Relaxed crystal structures

BaC2 (C2/c), relaxed in r2SCAN:
{"group": "C2/c", "cell": {"a": 7.602, "b": 4.794, "c": 8.201, "beta": 107.93}, "sites": [["Ba", "4e", 0, 0.186, 0.25], ["C", "8f", 0.2268, 0.3483, 0.947]]}

Cs2PtC2 (P-3m1), relaxed in r2SCAN:
{"group": "P-3m1", "cell": {"a": 5.736, "c": 5.236}, "sites": [["Cs", "2d", "1/3", "2/3", 0.2725], ["Pt", "1a", 0, 0, 0], ["C", "2c", 0, 0, 0.3791]]}

CaC2 (C2/m), relaxed in r2SCAN:
{"group": "C2/m", "cell": {"a": 7.176, "b": 3.832, "c": 7.395, "beta": 107.02}, "sites": [["Ca", "4i", 0.2033, 0, 0.2464], ["C", "4i", 0.0792, 0, 0.5644], ["C", "4i", 0.4511, 0, 0.0577]]}
